Relaxed point defects in CsAlSb4 (Pnma)

Each is one defect in a periodic cell, named by the atoms that it adds and removes. Nearby atoms may have rearranged, and its site needn't be the most stable one. Unless it was free, the lattice is the bulk crystal's, which may come from another functional.

One Al vacancy (Al11Cs12Sb48, charge +1), relaxed in r2SCAN:
71
Lattice="10.97 0 0 0 12.8173 0 0 0 18.8221" pbc="T T T"
Sb 10.597 9.377 0.844
Sb 10.63 5.14 0.986
Sb 0.406 0.505 1.177
Cs 7.492 3.072 1.308
Cs 7.352 7.426 1.293
Cs 7.58 11.765 1.261
Sb 3.073 11.883 1.801
Sb 3.403 7.357 2.068
Al 1.809 9.539 2.413
Al 1.716 5.33 2.717
Sb 2.773 2.815 2.873
Sb 6.05 9.823 4.239
Sb 6.188 1.116 4.32
Sb 6.255 5.383 4.306
Sb 10.241 12.043 4.468
Sb 9.827 3.499 4.644
Sb 9.896 7.783 4.583
Sb 4.086 11.976 4.553
Sb 4.362 7.546 4.736
Sb 1.024 1.601 4.957
Sb 0.995 9.755 4.977
Sb 4.485 3.287 5.115
Sb 0.705 5.61 5.162
Al 7.239 9.835 6.709
Al 7.297 1.095 6.784
Al 7.258 5.457 6.806
Sb 9.01 11.877 7.094
Sb 8.746 7.679 7.18
Sb 8.786 3.292 7.272
Cs 1.908 11.884 8.083
Cs 1.875 7.63 8.182
Cs 1.863 3.316 8.264
Sb 5.105 5.452 8.444
Sb 5.168 1.1 8.469
Sb 5.166 9.752 8.463
Sb 5.815 3.287 10.22
Sb 5.847 7.572 10.236
Sb 5.851 11.819 10.319
Cs 9.096 9.673 10.648
Cs 9.071 1.127 10.703
Cs 9.066 5.378 10.695
Sb 2.093 1.053 11.523
Sb 2.093 5.347 11.529
Sb 2.097 9.599 11.53
Al 3.68 3.205 11.895
Al 3.709 7.475 11.911
Al 3.678 11.738 11.923
Sb 10.093 7.429 13.793
Sb 10.116 11.723 13.795
Sb 10.173 3.154 13.902
Sb 6.527 0.977 14.061
Sb 6.626 5.203 14.102
Sb 6.59 9.514 14.071
Sb 1.086 0.987 14.191
Sb 1.071 5.323 14.196
Sb 1.023 9.552 14.178
Sb 4.648 3.152 14.403
Sb 4.717 7.372 14.414
Sb 4.655 11.651 14.43
Al 9.181 7.364 16.327
Al 9.12 11.682 16.297
Al 9.255 3.049 16.435
Sb 7.555 0.994 16.733
Sb 7.598 9.514 16.748
Sb 7.638 5.209 16.791
Cs 3.636 0.968 17.389
Cs 3.605 5.182 17.501
Cs 3.632 9.433 17.46
Sb 0.365 11.458 17.845
Sb 0.379 7.221 17.945
Sb 0.46 2.906 18.156

One Al vacancy (Al11Cs12Sb48, charge -1), relaxed in r2SCAN:
71
Lattice="10.97 0 0 0 12.8173 0 0 0 18.8221" pbc="T T T"
Sb 10.621 5.362 0.819
Sb 10.633 9.602 0.809
Cs 7.553 3.117 1.228
Cs 7.408 7.481 1.231
Cs 7.593 11.847 1.236
Sb 1.293 1.058 2.125
Sb 3.351 3.168 2.076
Sb 3.399 7.467 2.058
Sb 3.361 11.779 2.096
Al 1.777 5.34 2.469
Al 1.787 9.597 2.465
Sb 6.335 1.062 4.345
Sb 6.326 5.302 4.308
Sb 6.325 9.641 4.314
Sb 9.967 7.491 4.63
Sb 4.414 3.19 4.735
Sb 9.964 3.224 4.672
Sb 4.458 7.483 4.705
Sb 9.972 11.752 4.674
Sb 4.415 11.783 4.752
Sb 0.909 1.066 5.035
Sb 0.903 5.344 5.021
Sb 0.91 9.6 5.017
Al 7.294 5.335 6.834
Al 7.3 9.623 6.837
Al 7.3 1.069 6.861
Sb 8.876 3.206 7.309
Sb 8.868 7.479 7.271
Sb 8.884 11.754 7.309
Cs 1.889 3.213 8.126
Cs 1.885 7.476 8.114
Cs 1.886 11.738 8.125
Sb 5.124 1.072 8.474
Sb 5.123 5.35 8.457
Sb 5.129 9.615 8.46
Sb 5.785 3.215 10.276
Sb 5.798 7.477 10.274
Sb 5.785 11.745 10.281
Cs 9.024 1.073 10.723
Cs 9.039 5.341 10.693
Cs 9.028 9.626 10.695
Sb 2.03 1.067 11.467
Sb 2.035 5.354 11.466
Sb 2.029 9.595 11.464
Al 3.604 3.213 11.892
Al 3.631 7.477 11.914
Al 3.599 11.738 11.891
Sb 10.022 7.483 13.747
Sb 10.048 3.202 13.794
Sb 10.064 11.754 13.79
Sb 6.449 1.049 14.01
Sb 0.999 1.058 14.139
Sb 0.963 5.337 14.123
Sb 6.501 5.311 14.063
Sb 0.975 9.588 14.127
Sb 6.493 9.611 14.075
Sb 4.567 3.213 14.401
Sb 4.602 7.474 14.439
Sb 4.555 11.741 14.404
Al 9.111 7.479 16.288
Al 9.212 3.194 16.364
Al 9.221 11.763 16.359
Sb 7.561 1.065 16.631
Sb 7.557 5.315 16.718
Sb 7.562 9.642 16.726
Cs 3.56 1.073 17.442
Cs 3.399 5.252 17.476
Cs 3.424 9.682 17.487
Sb 0.341 7.474 17.84
Sb 0.173 2.983 18.215
Sb 0.235 11.938 18.157

One Al vacancy (Al11Cs12Sb48, charge -3), loosely relaxed in r2SCAN:
71
Lattice="10.97 0 0 0 12.8173 0 0 0 18.8221" pbc="T T T"
Sb 10.752 9.614 0.835
Sb 10.755 5.328 0.852
Sb 0.17 1.057 1.008
Cs 7.514 7.467 1.323
Cs 7.657 3.114 1.377
Cs 7.671 11.851 1.364
Sb 3.503 7.471 2.164
Sb 3.251 2.982 2.394
Sb 3.223 11.93 2.438
Al 1.921 5.295 2.573
Al 1.888 9.602 2.587
Sb 1.35 0.997 4.061
Sb 6.478 1.093 4.438
Sb 6.565 5.346 4.383
Sb 6.627 9.643 4.368
Sb 10.007 3.115 4.705
Sb 9.838 7.414 4.729
Sb 9.997 11.856 4.673
Sb 4.692 7.524 4.775
Sb 4.602 3.267 4.869
Sb 4.675 11.715 4.893
Sb 0.808 5.332 5.009
Sb 0.722 9.583 4.993
Al 7.365 5.334 6.948
Al 7.404 9.651 6.939
Al 7.409 1.09 6.956
Sb 8.97 3.23 7.391
Sb 8.924 7.475 7.433
Sb 8.981 11.776 7.392
Cs 1.891 3.086 7.844
Cs 1.907 11.846 7.798
Cs 1.901 7.49 7.991
Sb 5.161 1.079 8.501
Sb 5.101 5.335 8.483
Sb 5.123 9.637 8.458
Sb 5.757 3.221 10.329
Sb 5.748 7.488 10.294
Sb 5.769 11.74 10.316
Cs 9.002 1.089 10.664
Cs 8.984 5.343 10.694
Cs 9 9.621 10.682
Sb 1.987 5.335 11.438
Sb 1.985 9.624 11.429
Sb 1.998 1.061 11.455
Al 3.561 3.209 11.911
Al 3.555 7.483 11.893
Al 3.574 11.741 11.902
Sb 9.995 3.216 13.75
Sb 9.961 11.756 13.741
Sb 10 7.474 13.769
Sb 0.916 1.046 14.112
Sb 6.361 1.059 14.077
Sb 0.95 5.324 14.127
Sb 6.339 5.338 14.101
Sb 0.921 9.619 14.108
Sb 6.367 9.583 14.109
Sb 4.442 3.202 14.475
Sb 4.423 7.485 14.465
Sb 4.463 11.748 14.464
Al 9.08 3.213 16.289
Al 9.094 7.474 16.306
Al 9.076 11.746 16.292
Sb 7.488 1.072 16.704
Sb 7.488 5.342 16.727
Sb 7.498 9.61 16.739
Cs 3.526 1.056 17.716
Cs 3.556 5.28 17.699
Cs 3.545 9.654 17.688
Sb 0.323 3.23 17.799
Sb 0.353 7.462 17.845
Sb 0.326 11.712 17.79

One Al vacancy (Al11Cs12Sb48, charge -2, atomic moments summing to 0.3 μB), loosely relaxed in r2SCAN:
71
Lattice="10.97 0 0 0 12.8173 0 0 0 18.8221" pbc="T T T"
Sb 10.62 5.367 0.808
Sb 10.644 9.615 0.79
Cs 7.566 3.105 1.27
Cs 7.418 7.469 1.265
Cs 7.607 11.843 1.263
Sb 3.403 7.476 2.049
Sb 3.346 3.181 2.1
Sb 3.365 11.785 2.121
Sb 1.315 1.072 2.183
Al 1.775 5.353 2.476
Al 1.787 9.599 2.476
Sb 6.325 5.284 4.309
Sb 6.372 9.634 4.309
Sb 6.362 1.052 4.351
Sb 9.92 7.502 4.633
Sb 9.948 3.23 4.666
Sb 4.444 7.499 4.708
Sb 9.946 11.774 4.681
Sb 4.378 3.188 4.773
Sb 4.409 11.78 4.777
Sb 0.917 5.352 5.022
Sb 0.913 9.59 5.019
Sb 0.935 1.063 5.072
Al 7.299 5.319 6.825
Al 7.322 9.607 6.831
Al 7.32 1.053 6.856
Sb 8.889 3.195 7.315
Sb 8.875 7.459 7.291
Sb 8.9 11.741 7.333
Cs 1.885 3.22 8.102
Cs 1.892 7.475 8.079
Cs 1.897 11.731 8.1
Sb 5.12 5.345 8.449
Sb 5.134 9.609 8.447
Sb 5.124 1.074 8.458
Sb 5.784 3.215 10.273
Sb 5.802 7.481 10.278
Sb 5.775 11.744 10.271
Cs 9.012 1.074 10.7
Cs 9.031 5.338 10.676
Cs 9.023 9.622 10.673
Sb 2.028 1.072 11.461
Sb 2.039 5.359 11.455
Sb 2.028 9.597 11.456
Al 3.606 3.217 11.887
Al 3.637 7.483 11.91
Al 3.598 11.74 11.885
Sb 10.017 7.484 13.741
Sb 10.043 3.203 13.783
Sb 10.045 11.755 13.769
Sb 6.444 1.052 14.004
Sb 0.988 1.051 14.13
Sb 0.961 5.337 14.11
Sb 6.498 5.318 14.061
Sb 0.966 9.595 14.118
Sb 6.492 9.612 14.071
Sb 4.563 3.219 14.399
Sb 4.595 7.479 14.439
Sb 4.549 11.741 14.401
Al 9.114 7.481 16.287
Al 9.217 11.762 16.344
Al 9.216 3.201 16.361
Sb 7.562 1.069 16.622
Sb 7.558 5.317 16.72
Sb 7.565 9.643 16.726
Cs 3.551 1.079 17.459
Cs 3.372 5.241 17.49
Cs 3.425 9.692 17.504
Sb 0.348 7.477 17.83
Sb 0.242 11.939 18.115
Sb 0.151 2.959 18.232

One Sb vacancy (Al12Cs12Sb47, charge +1), loosely relaxed in r2SCAN:
71
Lattice="10.97 0 0 0 12.8173 0 0 0 18.8221" pbc="T T T"
Sb 10.761 1.115 0.934
Sb 10.62 9.6 0.934
Sb 10.864 5.241 1.001
Cs 7.555 3.23 1.291
Cs 7.471 7.395 1.326
Cs 7.443 11.81 1.33
Sb 3.485 7.466 2.084
Sb 3.463 11.732 2.061
Al 1.823 9.584 2.513
Al 1.876 0.964 2.652
Al 2.052 5.27 2.686
Sb 6.016 1.258 4.246
Sb 3.794 3.316 4.331
Sb 6.043 5.222 4.297
Sb 6.399 9.622 4.319
Sb 10.014 7.513 4.567
Sb 10.06 11.797 4.558
Sb 10.058 3.228 4.662
Sb 4.45 11.734 4.726
Sb 4.446 7.563 4.751
Sb 0.96 5.362 5.142
Sb 0.934 9.625 5.057
Sb 0.98 1.09 5.163
Al 7.183 1.152 6.731
Al 7.185 5.268 6.761
Al 7.341 9.618 6.817
Sb 8.831 11.85 7.135
Sb 8.834 3.207 7.244
Sb 8.813 7.41 7.163
Cs 1.882 3.22 8.242
Cs 1.908 7.503 8.198
Cs 1.909 11.725 8.202
Sb 5.121 1.077 8.496
Sb 5.12 5.338 8.516
Sb 5.187 9.621 8.47
Sb 5.819 3.198 10.312
Sb 5.834 7.485 10.295
Sb 5.828 11.754 10.291
Cs 9.062 1.064 10.673
Cs 9.057 5.344 10.681
Cs 9.07 9.616 10.652
Sb 2.076 1.057 11.542
Sb 2.078 5.344 11.545
Sb 2.061 9.61 11.547
Al 3.653 3.2 11.944
Al 3.667 7.487 11.933
Al 3.666 11.738 11.934
Sb 10.084 3.197 13.797
Sb 10.075 7.466 13.825
Sb 10.066 11.74 13.814
Sb 6.515 1.053 14.091
Sb 6.508 5.317 14.084
Sb 6.557 9.586 14.118
Sb 1.003 1.037 14.188
Sb 1.012 5.319 14.195
Sb 1.001 9.592 14.2
Sb 4.626 7.486 14.447
Sb 4.635 11.73 14.449
Sb 4.604 3.2 14.46
Al 9.134 3.198 16.318
Al 9.153 11.754 16.349
Al 9.163 7.447 16.361
Sb 7.551 5.327 16.747
Sb 7.555 1.064 16.758
Sb 7.594 9.599 16.794
Cs 3.595 1.046 17.483
Cs 3.603 5.352 17.496
Cs 3.61 9.601 17.512
Sb 0.403 3.194 17.872
Sb 0.383 7.441 17.998
Sb 0.377 11.739 17.972

One Sb vacancy (Al12Cs12Sb47, charge -1), relaxed in r2SCAN:
71
Lattice="10.97 0 0 0 12.8173 0 0 0 18.8221" pbc="T T T"
Sb 10.63 5.421 0.936
Sb 10.634 9.548 0.906
Cs 7.433 3.182 1.296
Cs 7.368 7.492 1.287
Cs 7.516 11.814 1.281
Al 1.366 1.084 1.834
Sb 3.297 3.138 2.02
Sb 3.29 11.846 1.984
Sb 3.418 7.482 2.111
Al 1.836 5.342 2.52
Al 1.838 9.628 2.498
Sb 6.362 1.076 4.338
Sb 6.328 5.326 4.344
Sb 6.306 9.67 4.332
Sb 0.688 1.083 4.47
Sb 9.823 3.324 4.599
Sb 9.975 7.5 4.644
Sb 9.827 11.686 4.614
Sb 4.415 3.186 4.676
Sb 4.384 11.838 4.65
Sb 4.461 7.51 4.759
Sb 0.869 5.33 5.036
Sb 0.878 9.641 5.019
Al 7.305 1.078 6.865
Al 7.306 5.333 6.863
Al 7.299 9.65 6.852
Sb 8.901 3.202 7.306
Sb 8.865 7.495 7.286
Sb 8.896 11.776 7.317
Cs 1.896 3.143 7.982
Cs 1.898 11.816 7.979
Cs 1.879 7.477 8.106
Sb 5.141 1.071 8.49
Sb 5.136 5.343 8.489
Sb 5.134 9.615 8.486
Sb 5.844 3.205 10.283
Sb 5.849 7.477 10.285
Sb 5.842 11.746 10.282
Cs 9.096 5.302 10.744
Cs 9.091 9.646 10.731
Cs 9.08 1.072 10.821
Sb 2.098 1.064 11.474
Sb 2.102 5.339 11.504
Sb 2.104 9.589 11.502
Al 3.681 3.203 11.912
Al 3.674 11.739 11.905
Al 3.71 7.464 11.957
Sb 10.086 7.47 13.785
Sb 10.171 11.755 13.948
Sb 10.177 3.167 13.989
Sb 6.525 1.042 14.073
Sb 6.611 5.278 14.117
Sb 6.589 9.619 14.109
Sb 1.152 1.028 14.174
Sb 1.058 5.355 14.174
Sb 1.061 9.552 14.17
Sb 4.641 3.213 14.432
Sb 4.623 11.734 14.428
Sb 4.715 7.46 14.484
Al 9.186 7.47 16.331
Al 9.308 11.804 16.519
Al 9.307 3.106 16.561
Sb 7.58 1.047 16.728
Sb 7.669 5.284 16.785
Sb 7.654 9.643 16.774
Cs 3.612 1.079 17.452
Cs 3.442 5.24 17.536
Cs 3.494 9.673 17.522
Sb 0.406 7.469 17.882
Sb 0.296 11.977 18.422
Sb 0.208 2.899 18.571

One Sb vacancy (Al12Cs12Sb47, charge -3), loosely relaxed in r2SCAN:
71
Lattice="10.97 0 0 0 12.8173 0 0 0 18.8221" pbc="T T T"
Sb 10.753 1.051 0.896
Sb 10.765 5.362 0.862
Sb 10.699 9.57 0.851
Cs 7.449 7.434 1.395
Cs 7.502 11.761 1.387
Cs 7.615 3.213 1.504
Sb 3.537 3.192 2.075
Sb 3.51 11.698 2.052
Sb 3.427 7.403 2.165
Al 1.959 1.044 2.549
Al 1.891 9.59 2.525
Al 1.854 5.242 2.653
Sb 6.427 9.623 4.378
Sb 6.41 1.069 4.469
Sb 6.453 5.305 4.464
Sb 9.965 7.392 4.577
Sb 10.063 11.91 4.649
Sb 0.257 4.719 4.715
Sb 4.461 11.774 4.747
Sb 4.49 3.202 4.764
Sb 4.565 7.469 4.78
Sb 0.952 1.25 4.978
Sb 0.834 9.624 4.983
Al 7.386 9.618 6.88
Al 7.385 1.157 6.993
Al 7.422 5.222 6.983
Sb 8.925 7.455 7.266
Sb 8.941 11.783 7.299
Sb 8.957 3.175 7.518
Cs 1.835 7.246 7.711
Cs 1.857 3.22 8.004
Cs 1.882 11.77 7.958
Sb 5.115 1.064 8.538
Sb 5.145 5.347 8.521
Sb 5.145 9.601 8.476
Sb 5.791 3.207 10.335
Sb 5.789 7.488 10.325
Sb 5.768 11.724 10.327
Cs 9.019 5.351 10.637
Cs 9.047 9.621 10.578
Cs 8.989 1.062 10.678
Sb 2.02 1.066 11.483
Sb 2.023 5.343 11.481
Sb 2.013 9.598 11.463
Al 3.601 3.205 11.913
Al 3.603 7.479 11.911
Al 3.584 11.737 11.917
Sb 9.982 7.498 13.735
Sb 9.993 3.204 13.76
Sb 10.014 11.733 13.765
Sb 6.407 1.046 14.108
Sb 0.938 1.053 14.139
Sb 0.917 5.341 14.126
Sb 6.43 5.314 14.099
Sb 0.953 9.583 14.13
Sb 6.41 9.605 14.109
Sb 4.504 3.207 14.468
Sb 4.514 7.469 14.462
Sb 4.487 11.747 14.47
Al 9.104 3.2 16.305
Al 9.096 7.484 16.281
Al 9.104 11.74 16.304
Sb 7.521 1.063 16.748
Sb 7.523 5.338 16.747
Sb 7.51 9.61 16.753
Cs 3.559 1.058 17.599
Cs 3.537 5.335 17.626
Cs 3.577 9.579 17.606
Sb 0.359 7.499 17.783
Sb 0.339 3.18 17.858
Sb 0.34 11.725 17.869

One interstitial Cs atom (Al12Cs13Sb48, charge +1), relaxed in r2SCAN:
73
Lattice="10.97 0 0 0 12.8173 0 0 0 18.8221" pbc="T T T"
Sb 10.833 0.955 0.724
Sb 10.815 9.852 0.741
Cs 5.563 5.351 0.873
Sb 10.695 5.404 0.859
Cs 7.409 11.809 1.276
Cs 7.928 7.898 1.44
Cs 7.984 2.884 1.506
Sb 3.289 3.152 2.179
Sb 3.306 7.614 2.167
Sb 3.524 11.793 2.16
Al 1.824 0.984 2.572
Al 1.824 5.386 2.559
Al 1.829 9.776 2.568
Sb 6.435 1.1 4.413
Sb 6.511 5.379 4.369
Sb 6.442 9.676 4.393
Sb 4.574 7.526 4.748
Sb 9.997 7.532 4.731
Sb 9.87 11.814 4.707
Sb 4.558 3.278 4.758
Sb 10.015 3.277 4.756
Sb 4.542 11.809 4.822
Sb 0.862 1.051 5.066
Sb 0.944 5.401 5.092
Sb 0.85 9.719 5.061
Al 7.33 1.125 6.943
Al 7.354 5.391 6.932
Al 7.328 9.66 6.929
Sb 8.92 3.254 7.38
Sb 8.919 7.532 7.364
Sb 8.89 11.8 7.372
Cs 1.899 3.24 8.141
Cs 1.9 7.556 8.144
Cs 1.884 11.805 8.184
Sb 5.116 5.4 8.441
Sb 5.123 1.124 8.492
Sb 5.121 9.679 8.478
Sb 5.805 3.281 10.263
Sb 5.809 7.523 10.251
Sb 5.809 11.802 10.292
Cs 9.049 1.13 10.677
Cs 9.081 5.404 10.694
Cs 9.059 9.672 10.664
Sb 2.079 1.133 11.512
Sb 2.09 5.411 11.477
Sb 2.081 9.682 11.516
Al 3.66 3.269 11.908
Al 3.668 7.553 11.901
Al 3.663 11.819 11.942
Sb 10.006 3.232 13.742
Sb 10.002 7.583 13.734
Sb 10.062 11.815 13.701
Sb 6.586 5.399 14.01
Sb 0.979 1.121 14.144
Sb 6.591 1.094 14.073
Sb 0.885 5.395 14.055
Sb 0.975 9.658 14.146
Sb 6.598 9.721 14.061
Sb 4.708 3.251 14.382
Sb 4.717 7.588 14.372
Sb 4.652 11.827 14.447
Al 9.197 11.821 16.244
Al 9.166 3.259 16.295
Al 9.156 7.57 16.285
Sb 7.613 1.121 16.748
Sb 7.612 5.413 16.676
Sb 7.604 9.709 16.739
Cs 3.261 5.442 16.991
Cs 3.716 1.174 17.536
Cs 3.718 9.64 17.532
Sb 0.569 11.802 17.614
Sb 0.395 3.246 17.882
Sb 0.373 7.572 17.888

One interstitial Al atom (Al13Cs12Sb48, charge +1), relaxed in r2SCAN:
73
Lattice="10.97 0 0 0 12.8173 0 0 0 18.8221" pbc="T T T"
Sb 10.697 1.088 0.76
Sb 10.702 9.594 0.757
Sb 10.675 5.344 0.876
Cs 7.451 3.2 1.269
Cs 7.449 7.483 1.268
Cs 7.483 11.751 1.255
Sb 3.52 3.277 2.129
Sb 3.527 7.399 2.122
Sb 3.375 11.746 2.148
Al 1.878 1.227 2.476
Al 1.839 5.339 2.53
Al 1.883 9.443 2.471
Al 0.41 11.744 2.52
Sb 6.393 1.031 4.384
Sb 6.456 5.335 4.383
Sb 6.395 9.647 4.38
Sb 9.9 3.239 4.647
Sb 9.903 7.468 4.65
Sb 4.547 3.23 4.8
Sb 4.55 7.478 4.793
Sb 4.461 11.764 4.813
Sb 9.79 11.762 4.843
Sb 0.823 1.065 4.994
Sb 0.861 5.335 5.039
Sb 0.828 9.608 4.992
Al 7.285 1.06 6.941
Al 7.34 5.339 6.924
Al 7.285 9.62 6.941
Sb 8.907 3.181 7.319
Sb 8.9 7.498 7.323
Sb 8.819 11.749 7.541
Cs 1.883 3.2 8.148
Cs 1.875 7.478 8.149
Cs 1.843 11.747 8.16
Sb 5.09 1.069 8.514
Sb 5.129 5.341 8.482
Sb 5.087 9.609 8.51
Sb 5.789 3.208 10.3
Sb 5.789 7.469 10.299
Sb 5.792 11.743 10.305
Cs 9.04 5.338 10.688
Cs 9.025 1.096 10.757
Cs 9.031 9.583 10.758
Sb 2.048 1.06 11.514
Sb 2.039 5.34 11.49
Sb 2.051 9.616 11.517
Al 3.618 3.208 11.919
Al 3.62 7.472 11.921
Al 3.634 11.749 11.945
Sb 10.062 3.217 13.759
Sb 10.063 7.459 13.761
Sb 10.052 11.746 13.753
Sb 6.495 1.06 14.081
Sb 1.004 5.321 14.149
Sb 6.477 5.328 14.064
Sb 6.493 9.593 14.078
Sb 0.974 1.051 14.156
Sb 0.977 9.591 14.16
Sb 4.58 3.205 14.433
Sb 4.579 7.482 14.435
Sb 4.601 11.751 14.46
Al 9.14 3.229 16.279
Al 9.139 7.455 16.279
Al 9.106 11.751 16.263
Sb 7.564 1.084 16.736
Sb 7.544 5.34 16.715
Sb 7.564 9.599 16.732
Cs 3.598 1.096 17.511
Cs 3.687 5.34 17.51
Cs 3.598 9.589 17.512
Sb 0.411 3.332 17.795
Sb 0.413 7.35 17.785
Sb 0.403 11.75 17.761

One interstitial Al atom (Al13Cs12Sb48, charge +3), relaxed in r2SCAN:
73
Lattice="10.97 0 0 0 12.8173 0 0 0 18.8221" pbc="T T T"
Sb 10.57 1.13 0.982
Sb 10.577 5.307 0.959
Cs 7.203 7.357 1.016
Cs 7.211 11.881 1.041
Cs 7.335 3.22 1.139
Sb 10.641 9.622 1.105
Sb 3.435 3.205 2.038
Sb 3.409 7.471 2.019
Sb 3.416 11.755 2.011
Al 1.852 1.078 2.46
Al 1.846 5.322 2.452
Al 1.929 9.615 2.622
Al 9.123 9.588 3.438
Sb 6.422 1.138 4.291
Sb 6.449 5.3 4.297
Sb 6.469 9.614 4.37
Sb 10.018 3.196 4.642
Sb 4.566 7.45 4.62
Sb 4.571 11.815 4.617
Sb 4.478 3.244 4.697
Sb 1.01 1.098 5.011
Sb 1.025 5.255 5.01
Sb 10.247 7.583 4.989
Sb 10.219 11.622 4.965
Sb 1.309 9.606 5.262
Al 7.318 1.11 6.831
Al 7.332 5.315 6.844
Al 7.292 9.612 6.949
Sb 8.935 3.205 7.28
Sb 8.848 7.478 7.445
Sb 8.827 11.759 7.425
Cs 1.889 3.206 8.245
Cs 1.89 7.393 8.303
Cs 1.865 11.812 8.312
Sb 5.13 1.074 8.417
Sb 5.148 5.327 8.434
Sb 5.046 9.605 8.43
Sb 5.793 3.189 10.248
Sb 5.81 7.48 10.22
Sb 5.799 11.74 10.206
Cs 9.038 1.078 10.777
Cs 9.04 5.32 10.77
Cs 9.059 9.616 10.829
Sb 2.05 1.069 11.534
Sb 2.046 5.335 11.528
Sb 2.054 9.606 11.509
Al 3.633 3.204 11.895
Al 3.644 7.468 11.889
Al 3.64 11.747 11.885
Sb 10.113 3.208 13.791
Sb 10.144 7.477 13.845
Sb 10.142 11.747 13.844
Sb 6.467 1.063 13.988
Sb 6.47 5.329 13.986
Sb 6.456 9.606 14.003
Sb 1.043 1.069 14.197
Sb 1.05 5.309 14.197
Sb 1.074 9.597 14.192
Sb 4.582 3.213 14.399
Sb 4.579 7.474 14.395
Sb 4.576 11.763 14.391
Al 9.096 3.21 16.268
Al 9.046 7.487 16.293
Al 9.049 11.765 16.295
Sb 7.489 1.094 16.646
Sb 7.494 5.326 16.642
Sb 7.48 9.624 16.664
Cs 3.528 1.071 17.439
Cs 3.509 5.35 17.44
Cs 3.512 9.625 17.415
Sb 0.276 3.205 17.928
Sb 0.158 7.51 18.041
Sb 0.155 11.751 18.051

One interstitial Al atom (Al13Cs12Sb48, charge -1), loosely relaxed in r2SCAN:
73
Lattice="10.97 0 0 0 12.8173 0 0 0 18.8221" pbc="T T T"
Sb 10.495 1.141 0.828
Sb 10.418 9.664 0.811
Sb 10.714 5.41 0.966
Cs 7.322 7.343 1.195
Cs 7.197 11.676 1.301
Cs 7.377 3.175 1.419
Sb 3.413 7.721 1.86
Sb 3.204 11.864 1.906
Sb 3.461 3.254 2.072
Al 1.662 9.686 2.34
Al 1.717 1.209 2.417
Al 2.011 5.488 2.54
Al 4.258 9.141 3.979
Sb 6.23 0.766 4.417
Sb 6.366 5.262 4.42
Sb 7.022 9.192 4.377
Sb 10.045 3.335 4.627
Sb 10.046 7.444 4.67
Sb 3.911 11.778 4.655
Sb 9.956 11.81 4.675
Sb 4.485 3.099 4.757
Sb 0.908 1.117 4.973
Sb 0.943 9.642 4.951
Sb 1.115 5.348 5.065
Sb 5.192 7.453 5.813
Al 7.341 0.964 6.872
Al 7.489 5.263 6.893
Al 7.556 9.558 6.952
Sb 8.989 3.082 7.274
Sb 9.13 7.377 7.374
Sb 9.05 11.762 7.378
Cs 1.986 3.203 8.083
Cs 2.025 7.519 8.111
Cs 1.953 11.771 8.094
Sb 5.202 1.076 8.543
Sb 5.278 5.32 8.484
Sb 5.291 9.637 8.453
Sb 5.826 7.487 10.296
Sb 5.84 3.181 10.383
Sb 5.846 11.772 10.357
Cs 9.057 5.301 10.646
Cs 9.063 1.08 10.668
Cs 9.069 9.595 10.66
Sb 2.03 1.079 11.469
Sb 2.033 5.351 11.47
Sb 2.04 9.636 11.482
Al 3.615 3.211 11.905
Al 3.621 7.492 11.875
Al 3.632 11.774 11.897
Sb 10.009 7.47 13.745
Sb 10.007 11.762 13.731
Sb 10.035 3.212 13.758
Sb 6.424 5.341 14.021
Sb 6.446 9.63 14.02
Sb 0.96 1.046 14.12
Sb 6.452 1.115 14.062
Sb 0.966 5.337 14.122
Sb 0.931 9.604 14.119
Sb 4.517 3.238 14.438
Sb 4.544 7.508 14.398
Sb 4.563 11.799 14.419
Al 9.085 3.241 16.283
Al 9.051 7.475 16.268
Al 9.061 11.779 16.255
Sb 7.51 1.099 16.725
Sb 7.466 5.341 16.677
Sb 7.49 9.63 16.679
Cs 3.468 9.686 17.396
Cs 3.517 1.142 17.492
Cs 3.511 5.42 17.51
Sb 0.283 3.285 17.9
Sb 0.244 7.526 17.889
Sb 0.248 11.803 17.884

One interstitial Al atom (Al13Cs12Sb48, charge -3), relaxed in r2SCAN:
73
Lattice="10.97 0 0 0 12.8173 0 0 0 18.8221" pbc="T T T"
Sb 10.738 5.323 0.937
Sb 10.734 1.066 0.967
Sb 10.733 9.601 0.979
Cs 7.556 11.735 1.125
Cs 7.486 3.271 1.226
Cs 7.51 7.404 1.224
Sb 3.559 11.741 1.859
Sb 3.486 3.183 2.077
Sb 3.47 7.476 2.076
Al 1.999 0.983 2.569
Al 1.937 5.321 2.596
Al 2.004 9.682 2.569
Al 5.141 11.771 4.039
Sb 6.749 1.122 4.103
Sb 6.707 9.545 4.113
Sb 6.485 5.385 4.322
Sb 9.905 3.217 4.605
Sb 10.041 7.491 4.62
Sb 4.727 3.133 4.651
Sb 4.638 7.627 4.676
Sb 10.036 11.764 4.726
Sb 1.002 1.045 5.106
Sb 0.89 5.311 5.063
Sb 1.074 9.673 5.131
Sb 3.589 11.729 6.1
Al 7.192 1.035 6.724
Al 7.226 9.612 6.728
Al 7.349 5.349 6.865
Sb 8.838 3.14 7.269
Sb 8.895 7.529 7.262
Sb 8.749 11.745 7.302
Sb 4.818 0.927 8.056
Cs 1.909 3.248 8.108
Cs 1.904 7.412 8.083
Sb 4.873 9.675 8.134
Sb 5.189 5.343 8.524
Cs 1.266 11.751 8.598
Sb 5.65 11.755 9.961
Sb 5.849 7.519 10.236
Sb 5.848 3.178 10.255
Cs 8.977 5.337 10.609
Cs 8.934 1.058 10.677
Cs 8.95 9.615 10.666
Sb 2.099 5.328 11.483
Sb 2.083 1.1 11.56
Sb 2.094 9.553 11.555
Al 3.669 11.742 11.813
Al 3.743 3.223 11.869
Al 3.745 7.435 11.871
Sb 10.089 3.203 13.77
Sb 10.088 7.459 13.775
Sb 10.079 11.734 13.782
Sb 6.512 1.061 14.03
Sb 6.534 5.303 14.011
Sb 6.523 9.555 14.026
Sb 1.039 5.314 14.132
Sb 1.005 1.043 14.19
Sb 1.011 9.582 14.184
Sb 4.626 11.73 14.34
Sb 4.613 3.21 14.424
Sb 4.622 7.44 14.424
Al 9.164 3.205 16.304
Al 9.163 7.456 16.31
Al 9.144 11.737 16.307
Sb 7.563 1.067 16.689
Sb 7.564 5.328 16.702
Sb 7.557 9.59 16.688
Cs 3.582 1.056 17.484
Cs 3.573 9.606 17.482
Cs 3.595 5.331 17.571
Sb 0.374 3.183 17.924
Sb 0.367 7.475 17.939
Sb 0.338 11.736 17.943
